Relaxed crystal structures

Mn3B7O13I (F-43c), relaxed in r2SCAN+U:
{"group": "F-43c", "cell": {"a": 12.321}, "sites": [["Mn", "24c", 0, 0.25, 0.25], ["B", "24d", 0.25, 0, 0], ["B", "32e", 0.0794, 0.0794, 0.0794], ["O", "8a", 0, 0, 0], ["O", "96h", 0.022, 0.0938, 0.1797], ["I", "8b", 0.25, 0.25, 0.25]]}

MnInO3 (P63cm), relaxed in r2SCAN+U:
{"group": "P6_3cm", "cell": {"a": 5.912, "c": 11.479}, "sites": [["In", "2a", 0, 0, 0.268], ["In", "4b", "1/3", "2/3", 0.2327], ["Mn", "6c", 0.3347, 0, -0.0039], ["O", "6c", 0.3098, 0, 0.1613], ["O", "6c", 0.6411, 0, 0.3315], ["O", "2a", 0, 0, 0.4701], ["O", "4b", "1/3", "2/3", 0.0128]]}

MnFe3Sc4O12 (P31m), relaxed in r2SCAN+U:
{"group": "P31m", "cell": {"a": 5.783, "c": 22.971}, "sites": [["Mn", "3c", 0.3323, 0, 0.0003], ["Fe", "3c", 0.6654, 0, 0.2477], ["Fe", "3c", 0.3338, 0, 0.4995], ["Fe", "3c", 0.6663, 0, 0.7513], ["Sc", "1a", 0, 0, 0.1354], ["Sc", "1a", 0, 0, 0.3854], ["Sc", "1a", 0, 0, 0.6372], ["Sc", "1a", 0, 0, 0.8894], ["Sc", "2b", "1/3", "2/3", 0.1128], ["Sc", "2b", "1/3", "2/3", 0.3656], ["Sc", "2b", "1/3", "2/3", 0.6173], ["Sc", "2b", "1/3", "2/3", 0.8688], ["O", "3c", 0.3003, 0, 0.0822], ["O", "3c", 0.3662, 0, 0.9188], ["O", "1a", 0, 0, 0.984], ["O", "2b", "1/3", "2/3", 0.0132], ["O", "3c", 0.6942, 0, 0.3332], ["O", "3c", 0.6369, 0, 0.1637], ["O", "1a", 0, 0, 0.2342], ["O", "2b", "1/3", "2/3", 0.259], ["O", "3c", 0.3058, 0, 0.585], ["O", "3c", 0.3619, 0, 0.4155], ["O", "1a", 0, 0, 0.4859], ["O", "2b", "1/3", "2/3", 0.5106], ["O", "3c", 0.6943, 0, 0.8367], ["O", "3c", 0.638, 0, 0.6672], ["O", "1a", 0, 0, 0.7376], ["O", "2b", "1/3", "2/3", 0.7624]]}

La3Mn2Os3O14 (C2), relaxed in r2SCAN+U:
{"group": "C2", "cell": {"a": 12.542, "b": 7.469, "c": 7.283, "beta": 123.72}, "sites": [["La", "2a", 0, 0, 0], ["La", "4c", 0.2446, 0.2461, 0.5014], ["Mn", "2a", 0, 0.5015, 0], ["Mn", "2b", 0, 0.943, 0.5], ["Os", "2b", 0, 0.4959, 0.5], ["Os", "4c", 0.2499, 0.248, 1], ["O", "4c", 0.0883, 0.5016, 0.3492], ["O", "4c", 0.1109, 0.9913, 0.3901], ["O", "4c", 0.1168, 0.701, 0.6812], ["O", "4c", 0.1217, 0.3141, 0.6933], ["O", "4c", 0.1301, 0.7171, 0.0859], ["O", "4c", 0.1311, 0.2772, 0.093], ["O", "4c", 0.1891, 0.9983, 0.9304]]}

MnScHf2O5N (P31m), relaxed in r2SCAN+U:
{"group": "P31m", "cell": {"a": 5.943, "c": 12.07}, "sites": [["Mn", "3c", 0.3326, 0, 0], ["Sc", "3c", 0.664, 0, 0.4949], ["Hf", "1a", 0, 0, 0.2787], ["Hf", "2b", "1/3", "2/3", 0.2139], ["Hf", "1a", 0, 0, 0.7835], ["Hf", "2b", "1/3", "2/3", 0.724], ["N", "1a", 0, 0, 0.9472], ["N", "2b", "1/3", "2/3", 0.047], ["O", "3c", 0.2919, 0, 0.1933], ["O", "3c", 0.3752, 0, 0.805], ["O", "3c", 0.7031, 0, 0.6675], ["O", "3c", 0.627, 0, 0.3306], ["O", "1a", 0, 0, 0.4607], ["O", "2b", "1/3", "2/3", 0.5354]]}

MnRhO3 (P63/mmc), relaxed in r2SCAN+U:
{"group": "P6_3/mmc", "cell": {"a": 3.238, "c": 11.623}, "sites": [["Mn", "2c", "1/3", "2/3", 0.25], ["Rh", "2a", 0, 0, 0], ["O", "2b", 0, 0, 0.25], ["O", "4f", "1/3", "2/3", 0.0802]]}

MnFe3Rh4O12 (P-6m2), relaxed in r2SCAN+U:
{"group": "P-6m2", "cell": {"a": 3.22, "c": 23.915}, "sites": [["Mn", "1c", "1/3", "2/3", 0], ["Fe", "2i", "2/3", "1/3", 0.248], ["Fe", "1d", "1/3", "2/3", 0.5], ["Rh", "2g", 0, 0, 0.1218], ["Rh", "2g", 0, 0, 0.374], ["O", "1a", 0, 0, 0], ["O", "1b", 0, 0, 0.5], ["O", "2g", 0, 0, 0.248], ["O", "2h", "1/3", "2/3", 0.0826], ["O", "2i", "2/3", "1/3", 0.1616], ["O", "2i", "2/3", "1/3", 0.3344], ["O", "2h", "1/3", "2/3", 0.4136]]}

MnFeGa2Rh4O12 (P-6m2), relaxed in r2SCAN+U:
{"group": "P-6m2", "cell": {"a": 3.207, "c": 23.766}, "sites": [["Mn", "1c", "1/3", "2/3", 0], ["Ga", "2i", "2/3", "1/3", 0.2479], ["Fe", "1d", "1/3", "2/3", 0.5], ["Rh", "2g", 0, 0, 0.1228], ["Rh", "2g", 0, 0, 0.3728], ["O", "1a", 0, 0, 0], ["O", "1b", 0, 0, 0.5], ["O", "2g", 0, 0, 0.2479], ["O", "2h", "1/3", "2/3", 0.0831], ["O", "2i", "2/3", "1/3", 0.1633], ["O", "2i", "2/3", "1/3", 0.3325], ["O", "2h", "1/3", "2/3", 0.4129]]}

MnFeAl2Rh4O12 (P-6m2), relaxed in r2SCAN+U:
{"group": "P-6m2", "cell": {"a": 3.173, "c": 23.583}, "sites": [["Mn", "1c", "1/3", "2/3", 0], ["Al", "2i", "2/3", "1/3", 0.2478], ["Fe", "1d", "1/3", "2/3", 0.5], ["Rh", "2g", 0, 0, 0.1246], ["Rh", "2g", 0, 0, 0.371], ["O", "1a", 0, 0, 0], ["O", "1b", 0, 0, 0.5], ["O", "2g", 0, 0, 0.2478], ["O", "2h", "1/3", "2/3", 0.0839], ["O", "2i", "2/3", "1/3", 0.1665], ["O", "2i", "2/3", "1/3", 0.3292], ["O", "2h", "1/3", "2/3", 0.412]]}

MnFeGa2Rh4O12 (P-6m2), relaxed in HSE06:
{"group": "P-6m2", "cell": {"a": 3.192, "c": 23.7}, "sites": [["Mn", "1c", "1/3", "2/3", 0], ["Ga", "2i", "2/3", "1/3", 0.2477], ["Fe", "1d", "1/3", "2/3", 0.5], ["Rh", "2g", 0, 0, 0.1225], ["Rh", "2g", 0, 0, 0.3729], ["O", "1a", 0, 0, 0], ["O", "1b", 0, 0, 0.5], ["O", "2g", 0, 0, 0.2477], ["O", "2h", "1/3", "2/3", 0.0828], ["O", "2i", "2/3", "1/3", 0.1626], ["O", "2i", "2/3", "1/3", 0.3329], ["O", "2h", "1/3", "2/3", 0.4129]]}

MnFe2In3O9 (Cmcm), relaxed in r2SCAN+U:
{"group": "Cmcm", "cell": {"a": 10.075, "b": 5.818, "c": 12.051}, "sites": [["In", "4a", 0, 0, 0], ["In", "8e", 0.3321, 0, 0], ["Mn", "4c", 0, 0.3373, 0.25], ["Fe", "8g", 0.3344, 0.3329, 0.25], ["O", "4c", 0, -0.0049, 0.25], ["O", "8g", 0.3282, 0.0028, 0.25], ["O", "8f", 0, 0.3381, 0.0908], ["O", "16h", 0.3356, 0.3308, 0.0829]]}

MnFeGa2Rh4O12 (Pmm2), relaxed in r2SCAN+U:
{"group": "Pmm2", "cell": {"a": 3.211, "b": 11.906, "c": 5.546}, "sites": [["Mn", "1a", 0, 0, 0.3301], ["Fe", "1c", 0.5, 0, 0.8314], ["Ga", "1b", 0, 0.5, 0.6663], ["Ga", "1d", 0.5, 0.5, 0.1667], ["Rh", "2g", 0, 0.2512, -0.0005], ["Rh", "2h", 0.5, 0.2498, 0.5002], ["O", "1a", 0, 0, -0.0014], ["O", "1c", 0.5, 0, 0.5049], ["O", "1b", 0, 0.5, 0], ["O", "1d", 0.5, 0.5, 0.5006], ["O", "2g", 0, 0.1688, 0.3328], ["O", "2h", 0.5, 0.1735, 0.834], ["O", "2g", 0, 0.3313, 0.6651], ["O", "2h", 0.5, 0.3309, 0.1671]]}

MnFeGa2Rh4O12 (P1), relaxed in r2SCAN+U:
{"group": "P1", "cell": {"a": 5.075, "b": 5.077, "c": 9.583, "alpha": 90.2, "beta": 104.83, "gamma": 119.37}, "sites": [["Mn", "1a", 0, 0, 0], ["Fe", "1a", 0.5099, 0.7493, 0.2589], ["Ga", "1a", 0.0076, 0.4971, 0.509], ["Ga", "1a", 0.498, 0.241, 0.7552], ["Rh", "1a", 0.3047, 0.6492, 0.955], ["Rh", "1a", 0.3058, 0.1464, 0.454], ["Rh", "1a", 0.798, 0.8914, 0.703], ["Rh", "1a", 0.8102, 0.405, 0.2038], ["O", "1a", 0.099, 0.2019, 0.5988], ["O", "1a", 0.1005, 0.7164, 0.0994], ["O", "1a", 0.2031, 0.9538, 0.8467], ["O", "1a", 0.2089, 0.4545, 0.3531], ["O", "1a", 0.3871, 0.8846, 0.6004], ["O", "1a", 0.4047, 0.4042, 0.1036], ["O", "1a", 0.5816, 0.6189, 0.8404], ["O", "1a", 0.6129, 0.1475, 0.3518], ["O", "1a", 0.7066, 0.4883, 0.6], ["O", "1a", 0.7084, 0.9988, 0.0952], ["O", "1a", 0.8862, 0.2412, 0.8505], ["O", "1a", 0.901, 0.746, 0.3538]]}

MnFeGa2Rh4O12 (P-6m2), relaxed in HSE06:
{"group": "P-6m2", "cell": {"a": 3.201, "c": 23.334}, "sites": [["Mn", "1c", "1/3", "2/3", 0], ["Ga", "2i", "2/3", "1/3", 0.2476], ["Fe", "1d", "1/3", "2/3", 0.5], ["Rh", "2g", 0, 0, 0.1222], ["Rh", "2g", 0, 0, 0.3729], ["O", "1e", "2/3", "1/3", 0], ["O", "1f", "2/3", "1/3", 0.5], ["O", "2h", "1/3", "2/3", 0.2476], ["O", "2h", "1/3", "2/3", 0.0832], ["O", "2i", "2/3", "1/3", 0.1619], ["O", "2i", "2/3", "1/3", 0.3333], ["O", "2h", "1/3", "2/3", 0.4124]]}
